Relaxed structures: amorphous Si74Li20Ca6 oxide

A learned potential made each cell by melting and quenching, and DFT then relaxed it at 0 K.

A cell of the glass, with its volume free (Ca2Li8O62Si28), relaxed in r2SCAN+rVV10:
100
Lattice="11.1419 0 0 0 11.1419 0 0 0 11.1419" pbc="T T T"
O 6.285 8.982 0.049
O 8.66 3.097 0.111
O 9.414 7.444 0.123
Si 10.2 2.583 0.201
Si 1.91 8.103 0.201
Si 6.725 10.486 0.615
O 5.33 0.153 0.762
Li 1.053 0.015 0.9
Si 4.074 1.156 1.04
O 2.634 6.99 1.014
O 1.089 9.139 1.181
O 4.961 4.705 1.284
O 2.689 0.547 1.514
O 10.787 2.698 1.698
Si 9.029 7.457 1.696
O 7.497 7.289 1.96
O 7.467 10.366 1.996
O 4.493 2.269 2.196
O 9.804 8.805 2.262
O 9.835 6.204 2.388
Si 0.193 9.308 2.546
Si 4.498 3.826 2.59
Li 6.267 6.15 2.663
Li 6.734 8.801 2.694
Li 9.104 10.786 2.771
O 0.158 10.863 2.817
Li 1.651 0.958 3.103
Ca 3.022 6.816 3.155
Si 10.488 2.642 3.3
O 3.229 4.499 3.296
O 9.256 1.594 3.56
O 5.831 4.07 3.578
O 5.049 7.625 3.692
O 0.798 8.297 3.732
O 9.766 4.004 3.799
Si 9.629 5.576 3.847
O 0.662 2.411 4.165
O 8.202 5.957 4.524
O 7.186 8.704 4.57
O 6.892 1.884 4.765
O 10.839 6.148 4.793
Si 8.38 1.279 4.894
O 8.471 10.831 4.891
Si 6.084 3.27 4.976
Si 11.044 7.757 5.025
Si 5.786 8.034 5.038
O 9.698 8.58 5.059
Ca 1.993 4.318 5.25
O 2.701 6.576 5.463
O 4.639 3.003 5.621
Si 8.345 9.348 5.55
O 2.7 9.3 5.782
Si 7.413 5.74 5.928
O 4.119 0.512 6.027
Li 0.575 1.863 6.045
O 6.928 4.21 5.985
O 6.152 6.758 6.006
O 5.182 9.143 6.117
O 9.066 1.856 6.245
O 2.269 2.419 6.395
Si 2.29 7.808 6.373
O 0.658 7.891 6.444
Si 3.922 10.132 6.458
Si 3.781 2.022 6.608
O 8.034 9.249 7.065
O 8.384 6.021 7.169
Li 6.482 8.69 7.693
Si 9.336 1.956 7.837
O 10.878 2.473 7.857
O 2.702 7.734 7.967
O 4.315 2.265 8.132
O 0.885 4.837 8.062
O 3.642 10.176 8.065
Li 0.743 6.599 8.441
O 9.287 0.503 8.535
O 8.28 2.907 8.612
Si 8.55 6.523 8.684
Si 0.664 3.479 8.822
O 9.943 7.35 8.752
Si 3.52 8.799 8.912
O 5.049 8.287 9.004
O 1.995 2.654 9.238
O 7.365 7.512 9.181
Si 3.571 2.802 9.489
O 8.6 5.252 9.666
Si 7.983 3.79 9.95
O 3.954 4.361 9.878
Si 10.327 8.112 10.142
O 10.095 9.703 10.101
Si 9.279 11.106 10.06
Si 6.092 7.789 10.159
O 10.993 3.478 10.266
O 6.424 3.941 10.289
O 0.737 7.654 10.261
O 2.875 9.006 10.359
O 7.757 11.054 10.586
O 5.533 6.408 10.719
O 3.995 1.94 10.757
Si 5.182 4.839 10.824
O 10.227 0.972 10.975

A cell of the glass, with its volume free (Ca2Li8O62Si28), relaxed in r2SCAN+rVV10:
100
Lattice="10.9509 0 0 0 10.9509 0 0 0 10.9509" pbc="T T T"
Ca 3.029 6.63 0.236
O 5.192 10.265 0.203
O 7.615 0.246 0.322
O 8.894 2.422 0.559
Si 9.038 0.833 0.774
O 6.758 8.374 0.919
Si 6.141 0.324 0.968
O 5.55 1.825 1.024
Si 8.736 3.934 1.046
O 10.475 6.981 1.067
O 2.037 10.846 1.117
O 0.913 2.459 1.214
Li 1.439 9.06 1.155
Si 5.905 5.012 1.329
O 7.267 4.202 1.625
O 4.679 4.079 1.826
Si 1.848 1.253 1.885
Si 4.71 2.518 2.237
O 9.79 4.212 2.22
O 5.739 6.337 2.247
O 2.319 7.711 2.21
O 9.315 0.539 2.347
O 3.244 1.948 2.342
Si 6.759 7.6 2.319
O 8.243 6.969 2.507
Si 9.818 7.253 2.512
O 6.251 10.812 2.522
O 10.097 8.757 3.02
O 1.048 1.171 3.308
O 10.543 6.303 3.61
O 5.527 2.085 3.656
Si 10.137 4.732 3.699
O 6.408 8.417 3.686
Si 2.464 7.879 3.766
Si 6.223 0.618 3.929
Si 9.245 0.759 3.944
O 0.569 3.957 4.071
Si 0.573 2.338 4.299
O 3.844 8.583 4.269
O 7.725 0.788 4.479
O 9.914 2.124 4.469
O 1.292 8.82 4.49
Si 10.629 9.081 4.531
O 3.982 4.201 4.606
O 8.801 4.644 4.591
O 2.32 6.486 4.643
Si 5.314 8.949 4.75
O 10.109 10.61 4.786
O 5.449 10.576 4.973
Li 5.539 3.421 5.112
Si 3.201 5.305 5.367
O 1.472 2.129 5.607
O 6.87 6.227 5.687
O 10.109 8.376 5.87
Si 8.054 5.091 5.966
Li 0.942 7.428 5.989
O 5.605 8.372 6.275
O 7.126 3.79 6.363
O 4.188 6.188 6.37
O 2.104 4.692 6.485
Si 5.679 6.756 6.671
Si 1.604 3.179 6.818
Li 10.041 10.174 6.858
O 9.09 5.689 6.996
Li 8.9 7.497 6.974
O 0.054 3.409 7.36
O 6.578 1.475 7.46
Li 10.741 5.587 7.743
O 2.59 2.421 7.801
Si 7.013 2.943 7.794
O 1.344 7.324 7.758
Li 2.848 6.161 7.913
Ca 5.58 10.589 7.942
O 10.126 0.911 8.19
O 5.988 6.36 8.198
Si 10.062 2.561 8.411
O 8.548 3.039 8.42
O 5.983 3.796 8.727
O 10.798 9.418 8.716
Si 0.703 7.987 9.067
O 3.978 0.579 9.169
Si 2.745 1.54 9.156
Si 5.315 5.215 9.214
O 6.617 9.135 9.223
O 1.454 0.514 9.327
O 3.733 5.338 9.282
Si 10.904 10.938 9.347
O 10.538 6.753 9.439
O 10.85 2.859 9.787
O 2.54 2.746 10.272
O 1.593 8.257 10.35
O 4.467 7.982 10.442
Si 5.813 8.804 10.551
Li 3.304 10.143 10.641
O 5.88 5.435 10.741
O 10.166 0.145 10.779
Si 1.099 3.271 10.794
O 9.169 4.973 10.817
Si 10.496 5.901 10.817
O 0.91 4.926 10.944

A cell of the glass, with its volume free (Ca3Li6O62Si28), relaxed in r2SCAN+rVV10:
99
Lattice="11.2312 0 0 0 11.2312 0 0 0 11.2312" pbc="T T T"
Si 3.766 2.83 0.137
O 2.82 10.003 0.104
O 9.08 5.322 0.246
O 4.765 8.183 0.328
Si 7.983 6.479 0.413
Si 10.563 4.74 0.468
Si 0.89 7.38 0.567
O 4.583 4.035 0.909
O 6.557 5.851 0.909
O 0.333 5.928 0.951
Li 5.645 9.813 1.005
O 0.403 1.214 1.181
O 3.54 1.662 1.347
O 8.523 7.541 1.498
O 10.477 3.657 1.644
Si 5.709 4.798 1.76
Ca 1.682 10.776 1.934
Li 5.311 7.497 1.953
O 1.151 8.259 1.951
O 8.744 10.13 2.019
Si 10.811 2.182 2.166
O 6.393 8.901 2.403
O 9.38 1.447 2.466
O 6.706 3.734 2.469
Si 7.952 8.739 2.455
Si 3.707 1.954 2.921
O 5.07 5.716 2.998
Si 9.319 11.192 3.079
O 5.237 1.757 3.368
O 2.941 3.328 3.421
O 10.849 10.804 3.522
O 0.333 2.436 3.609
Si 1.152 7.938 3.558
O 2.618 0.996 3.758
Si 6.32 2.903 3.802
O 10.939 7.34 3.908
O 8.509 8.417 3.941
O 2.324 6.988 4.101
O 1.455 9.4 4.239
Si 1.791 2.475 4.269
O 7.647 2.356 4.487
O 8.487 11.154 4.468
Si 5.306 5.456 4.622
O 5.522 3.863 4.832
Si 9.74 7.941 4.832
Si 0.235 10.265 4.98
O 6.663 6.208 5.062
Si 7.788 1.022 5.387
O 4.069 5.856 5.554
O 10.419 9.198 5.619
Si 2.666 6.651 5.673
O 6.294 0.563 5.799
O 1.823 2.639 5.831
O 9.206 6.799 5.798
O 0.719 0.151 5.973
Li 2.582 0.646 5.976
O 1.436 5.755 6.264
Si 7.764 6.2 6.254
O 2.894 8.04 6.541
O 8.719 1.365 6.705
O 8.162 4.675 6.678
O 3.954 1.31 7.075
Ca 0.026 2.064 7.117
Si 5.502 1.019 7.161
Li 3.12 3.037 7.219
O 10.8 4.445 7.434
O 7.242 7.15 7.453
O 6.457 2.232 7.753
Si 9.248 4.615 7.931
Si 1.106 5.394 7.874
Si 7.994 1.878 8.133
Si 2.591 7.899 8.158
O 5.704 10.991 8.176
O 2.558 6.308 8.367
O 1.766 3.963 8.462
O 1.144 8.647 8.455
O 8.906 3.114 8.615
O 9.69 8.278 8.597
O 8.892 5.899 8.798
Si 8.203 7.546 8.759
O 7.434 9.142 8.846
O 0.209 6.3 8.921
O 8.021 0.594 9.142
Si 11.124 7.858 9.154
O 3.629 8.66 9.194
O 0.811 1.737 9.317
Si 6.906 10.584 9.257
Ca 3.952 0.059 9.704
Si 1.206 3.214 9.828
O 4.407 2.128 10.127
Li 6.021 8.379 10.182
O 7.578 7.261 10.296
O 11.102 3.985 10.376
O 6.047 10.505 10.601
Li 11.105 0.897 10.655
O 11.123 8.163 10.784
Si 3.387 8.546 10.878
O 2.274 3.386 11.037
O 2.335 7.317 11.102

A cell of the glass, with its volume free (Ca2Li8O62Si28), relaxed in r2SCAN+rVV10:
100
Lattice="11.1283 0 0 0 11.1283 0 0 0 11.1283" pbc="T T T"
Li 5.294 5.805 0.239
O 2.559 10.469 0.37
O 3.344 1.841 0.535
Si 4.618 2.869 0.639
O 0.31 3.344 0.654
Si 10.774 4.843 0.7
O 4.246 4.376 0.929
O 7.616 1.029 1.042
O 9.186 4.738 1.016
Si 2.329 9.037 1.069
O 7.002 7.276 1.186
Si 7.765 8.75 1.191
O 9.366 8.36 1.349
O 0.804 8.89 1.556
O 5.552 2.309 1.875
O 0.334 5.632 1.929
Si 7.009 1.783 2.341
O 3.308 8.904 2.345
O 7.134 9.629 2.322
Si 8.394 4.476 2.418
Si 10.545 8.744 2.352
O 6.906 5.099 2.454
O 8.154 2.913 2.622
Li 3.928 4.946 2.649
O 4.885 6.729 2.607
Si 6.545 6.684 2.643
O 10.082 10.004 3.238
Si 10.79 5.909 3.391
Si 3.839 7.767 3.377
O 9.37 5.149 3.54
O 10.608 7.527 3.49
O 2.607 6.709 3.632
O 6.885 1.049 3.786
Li 6.236 9.292 3.905
O 7.115 7.282 3.98
O 0.898 0.488 4.097
Si 10.615 11.033 4.437
O 0.609 5.387 4.582
O 9.373 0.945 4.673
O 4.451 8.415 4.675
O 3.092 4.402 4.761
Si 2.159 5.738 4.838
Ca 8.846 8.401 4.956
Si 7.874 1.342 5.075
Ca 2.685 0.077 5.236
O 7.81 2.899 5.525
Li 5.934 7.467 5.687
O 6.85 9.221 5.7
O 10.532 10.015 5.746
O 5.377 3.871 5.781
Si 3.806 3.55 6.017
O 3.412 2.028 6.084
O 1.932 9.26 6.132
O 2.398 6.428 6.286
O 7.276 0.559 6.362
Li 3.421 8.187 6.383
Si 6.834 3.763 6.473
O 7.463 5.245 6.607
O 9.239 7.285 6.792
Si 6.644 10.28 6.841
Si 0.678 9.933 6.887
O 1.176 0.336 7.219
O 5.059 10.562 7.331
O 3.273 4.258 7.428
O 5.14 6.829 7.4
Si 8.446 6.153 7.549
Li 2.333 1.662 7.628
Si 2.37 5.584 7.689
O 6.642 3.063 7.937
O 0.84 5.136 7.897
Li 9.452 8.669 8.121
O 11.122 9.389 8.239
O 7.417 9.71 8.182
O 9.375 5.061 8.323
Si 5.904 6.518 8.75
O 7.495 6.879 8.685
O 3.457 9.042 8.808
Si 4.35 10.398 8.791
Si 10.812 4.751 8.932
Li 0.338 11.077 8.933
O 2.755 6.476 8.955
O 10.959 3.147 9.207
O 3.393 0.519 9.255
Si 6.449 3.472 9.485
O 5.983 5.027 9.521
O 7.708 0.596 9.639
Si 3.495 7.688 9.709
Si 7.107 10.231 9.695
O 5.5 10.29 9.922
O 5.051 7.264 9.996
O 1.176 1.214 10.309
O 5.317 2.639 10.293
O 7.81 3.098 10.331
O 11.006 5.505 10.373
Si 0.013 2.314 10.58
Si 2.683 0.737 10.73
Si 8.227 1.587 10.788
O 7.779 9.29 10.773
O 9.834 1.436 10.863
O 2.735 7.901 11.117

A cell of the glass, with its volume free (Ca2Li8O62Si28), relaxed in r2SCAN+rVV10:
100
Lattice="11.2164 0 0 0 11.2164 0 0 0 11.2164" pbc="T T T"
Li 6.445 0.934 0.032
O 2.875 5.033 0
O 7.986 5.222 0.178
O 3.494 10.363 0.336
O 2.395 1.584 0.431
O 7.842 2.597 0.358
Li 1.037 2.991 0.641
Si 9.39 2.044 0.694
Ca 4.887 8.825 0.738
O 10.457 3.191 0.852
Si 3.882 2.002 1.06
O 8.859 7.381 1.169
Si 9.924 8.55 1.309
O 6.258 10.748 1.304
Si 2.931 4.856 1.617
Si 8.006 6.063 1.563
O 9.13 9.851 1.823
O 3.578 3.397 1.862
O 6.457 6.511 1.937
O 9.282 1.226 2.107
O 1.451 4.835 2.242
O 4.257 1.121 2.391
Li 10.397 4.243 2.389
O 3.912 5.952 2.361
O 11.068 8.198 2.46
Si 5.407 11.193 2.555
Li 1.109 6.626 2.729
O 8.691 5.246 2.753
Si 9.525 11.039 2.842
Si 5.43 5.762 3.015
O 4.621 9.817 3.076
O 11.093 10.743 3.243
Li 7.523 3.726 3.264
O 5.782 4.257 3.335
O 2.091 9.129 3.33
Si 0.496 9.28 3.546
Li 4.454 2.813 3.646
O 6.2 0.662 3.815
Si 3.395 9.681 4.143
O 8.655 10.991 4.206
O 10.293 3.87 4.397
Li 9.644 5.65 4.361
O 5.491 6.692 4.363
O 8.141 2.314 4.489
O 0.797 6.264 4.49
Si 7.512 0.808 4.71
Ca 1.345 4.067 4.696
O 3.006 11.057 4.823
O 2.969 2.508 4.881
O 0.119 8.784 5.038
O 3.883 8.567 5.221
O 6.591 9.028 5.345
Si 9.393 2.963 5.352
Si 5.351 7.901 5.39
Si 0.299 7.262 5.602
Si 2.87 1.171 5.75
O 10.279 1.804 6.032
O 9.997 6.728 6.037
O 7.119 0.704 6.259
O 8.614 3.782 6.526
O 1.465 0.988 6.569
O 4.057 1.042 6.863
O 1.234 7.266 6.922
O 0.923 3.534 6.991
O 5.741 7.559 6.975
Si 6.9 8.749 6.959
Si 0.332 2.042 7.062
O 8.424 8.366 7.315
Si 9.272 7.007 7.484
O 6.204 4.186 7.668
Si 6.986 0.343 7.819
Si 7.823 4.345 7.794
O 8.181 5.912 7.869
O 6.581 9.993 7.929
Li 2.208 4.252 8.167
Si 4.247 1.377 8.433
O 8.38 0.738 8.498
O 10.939 1.633 8.522
Si 0.857 7.29 8.495
O 4.008 2.994 8.616
O 10.457 7.052 8.586
O 5.849 1.116 8.673
Si 5.102 4.181 8.877
O 4.101 5.446 8.887
O 10.295 10.309 9.045
O 1.183 8.716 9.149
Si 9.838 0.645 9.172
O 8.286 3.683 9.21
O 1.731 6.154 9.24
O 3.169 0.558 9.286
Si 0.215 9.676 10.009
Si 3.193 6.164 10.067
O 5.951 4.151 10.253
Si 7.505 3.9 10.633
O 1.055 10.889 10.617
O 9.677 0.963 10.745
O 3.79 7.473 10.651
Si 2.599 0.161 10.775
O 4.955 1.925 11.159
O 10.716 8.784 11.156

A cell of the glass, with its volume free (Ca2Li8O62Si28), relaxed in r2SCAN+rVV10:
100
Lattice="11.1283 0 0 0 11.1283 0 0 0 11.1283" pbc="T T T"
O 8.555 8.872 0.115
O 0.928 3.187 0.318
O 8.294 0.282 0.4
O 5.329 4.455 0.447
Si 7.54 10.018 0.593
O 8.471 4.533 0.705
Si 0.013 1.904 0.751
Si 8.435 2.951 0.785
Si 8.486 6.12 0.835
O 6.9 6.524 1.006
O 3.498 1.984 1.151
Li 2.129 6.118 1.279
O 4.442 9.034 1.408
O 9.818 2.484 1.486
Si 5.734 5.52 1.567
O 7.201 2.511 1.716
O 0.781 0.979 1.814
O 4.408 6.431 1.996
O 9.316 6.637 2.088
O 7.143 9.894 2.124
O 0.743 6.042 2.571
Si 4.5 7.957 2.601
Si 3.609 2.538 2.678
O 3.048 4.011 2.923
O 6.249 4.697 2.887
Li 1.236 4.358 3.029
Si 6.553 3.081 3.086
Si 10.575 6.767 3.131
Si 1.372 0.739 3.305
O 5.12 2.381 3.289
O 5.93 7.926 3.355
O 10.749 8.382 3.426
O 2.796 1.429 3.502
Si 6.952 9.17 3.539
O 1.562 10.27 3.467
O 3.29 8.265 3.619
Li 3.915 5.121 4.219
O 8.332 8.726 4.193
O 7.486 2.766 4.351
O 0.484 1.439 4.454
Si 2.537 9.454 4.452
O 6.176 10.18 4.522
O 10.061 6.139 4.573
Si 9.875 9.097 4.6
O 9.983 10.682 4.807
O 3.565 10.521 5.12
Si 10.636 0.838 5.627
O 1.7 8.822 5.708
O 9.618 2.132 5.836
Si 7.986 2.176 5.81
O 7.655 0.583 5.941
O 10.208 8.346 6.005
Si 6.617 10.516 6.028
O 4.259 5.279 6.087
Si 9.965 6.715 6.107
Si 3.796 0.11 6.572
O 3.871 7.944 6.631
O 8.432 6.709 6.688
O 3.404 1.618 6.83
O 7.236 9.215 6.789
O 0.168 0.403 7.001
O 7.247 2.979 6.955
Ca 4.984 3.289 6.966
O 5.375 10.985 6.952
O 10.885 5.87 7.084
Si 4.472 6.492 7.106
Si 2.547 8.756 7.1
Li 0.078 4.048 7.249
O 6.024 6.841 7.319
Si 7.361 7.678 7.374
O 2.905 10.278 7.59
Li 1.73 0.929 7.954
Li 10.287 10.177 8.084
O 1.945 8.011 8.409
O 3.792 6.244 8.578
Li 7.376 3.415 8.752
Li 7.126 10.114 8.777
O 8.708 0.016 8.915
O 0.872 3.942 8.902
O 5.648 4.188 8.914
O 7.661 8.073 8.937
O 10.299 8.443 9.118
Ca 0.249 6.362 9.209
Si 3.014 7.315 9.52
O 2.318 1.715 9.857
Si 8.988 8.076 9.897
Si 1.777 3.304 10.026
O 4.126 8.421 9.988
Si 9.027 0.882 10.186
O 4.928 2.122 10.201
Si 4.803 3.788 10.183
O 3.191 4.083 10.232
O 8.386 2.438 10.332
O 9.169 6.554 10.53
O 10.621 1.067 10.57
O 2.072 6.716 10.635
Si 3.633 1.357 10.809
O 6.201 9.918 10.757
O 3.767 10.889 10.803
Si 4.62 9.548 11.018
